Relaxed crystal structures

Ca2Lu2O5 (Cmcm), relaxed in r2SCAN:
{"group": "Cmcm", "cell": {"a": 3.234, "b": 10.99, "c": 13.708}, "sites": [["Ca", "4a", 0, 0, 0], ["Ca", "4c", 0, 0.5144, 0.25], ["Lu", "8f", 0, 0.2643, 0.1143], ["O", "4c", 0, 0.1651, 0.25], ["O", "8f", 0, 0.352, 0.5462], ["O", "8f", 0, 0.1041, 0.6447]]}

CaYbO2 (R-3m), relaxed in r2SCAN:
{"group": "R-3m", "cell": {"a": 3.383, "c": 16.615}, "sites": [["Yb", "3a", 0, 0, 0], ["Ca", "3b", 0, 0, 0.5], ["O", "6c", 0, 0, 0.2512]]}

CaYbO2 (R-3m), relaxed in PBE0:
{"group": "R-3m", "cell": {"a": 3.421, "c": 16.774}, "sites": [["Yb", "3a", 0, 0, 0], ["Ca", "3b", 0, 0, 0.5], ["O", "6c", 0, 0, 0.2488]]}

Ca2Lu2O5 (R-3m), relaxed in r2SCAN:
{"group": "R-3m", "cell": {"a": 3.497, "c": 33.915}, "sites": [["Ca", "6c", 0, 0, 0.2932], ["Lu", "6c", 0, 0, 0.123], ["O", "3a", 0, 0, 0], ["O", "6c", 0, 0, 0.4128], ["O", "6c", 0, 0, 0.1917]]}

Ca2Lu2O5 (R3m), relaxed in r2SCAN:
{"group": "R3m", "cell": {"a": 3.558, "c": 33.972}, "sites": [["Ca", "3a", 0, 0, 0.2884], ["Ca", "3a", 0, 0, 0.1265], ["Lu", "3a", 0, 0, 0.875], ["Lu", "3a", 0, 0, 0.7061], ["O", "3a", 0, 0, 0.1994], ["O", "3a", 0, 0, 0.593], ["O", "3a", 0, 0, 0.0047], ["O", "3a", 0, 0, 0.4006], ["O", "3a", 0, 0, 0.811]]}

Ca2LaLuO5 (R3m), relaxed in r2SCAN:
{"group": "R3m", "cell": {"a": 3.622, "c": 34.488}, "sites": [["Ca", "3a", 0, 0, 0.2884], ["La", "3a", 0, 0, 0.1188], ["Lu", "3a", 0, 0, 0.8764], ["Ca", "3a", 0, 0, 0.6988], ["O", "3a", 0, 0, 0.1954], ["O", "3a", 0, 0, 0.5874], ["O", "3a", 0, 0, -0.0032], ["O", "3a", 0, 0, 0.4069], ["O", "3a", 0, 0, 0.8111]]}

Ca2Lu2O5 (C2/m), relaxed in r2SCAN:
{"group": "C2/m", "cell": {"a": 11.514, "b": 3.33, "c": 9.794, "beta": 135.55}, "sites": [["Ca", "4i", 0.715, 0, 0.1272], ["Lu", "4i", 0.0853, 0, 0.3038], ["O", "2a", 0, 0, 0], ["O", "4i", 0.7485, 0, 0.382], ["O", "4i", 0.4013, 0, 0.192]]}

Ca2Lu2O5 (C2/m), relaxed in r2SCAN:
{"group": "C2/m", "cell": {"a": 10.917, "b": 3.247, "c": 14.611, "beta": 110.62}, "sites": [["Ca", "4i", 0.1613, 0, 0.0565], ["Ca", "4i", 0.7962, 0, 0.3054], ["Lu", "4i", 0.4796, 0, 0.1689], ["Lu", "4i", 0.6057, 0, 0.4425], ["O", "2b", 0.5, 0, 0], ["O", "4i", 0.8318, 0, 0.1044], ["O", "4i", 0.1263, 0, 0.2005], ["O", "4i", 0.4453, 0, 0.3038], ["O", "4i", 0.2246, 0, 0.4129], ["O", "2c", 0, 0, 0.5]]}
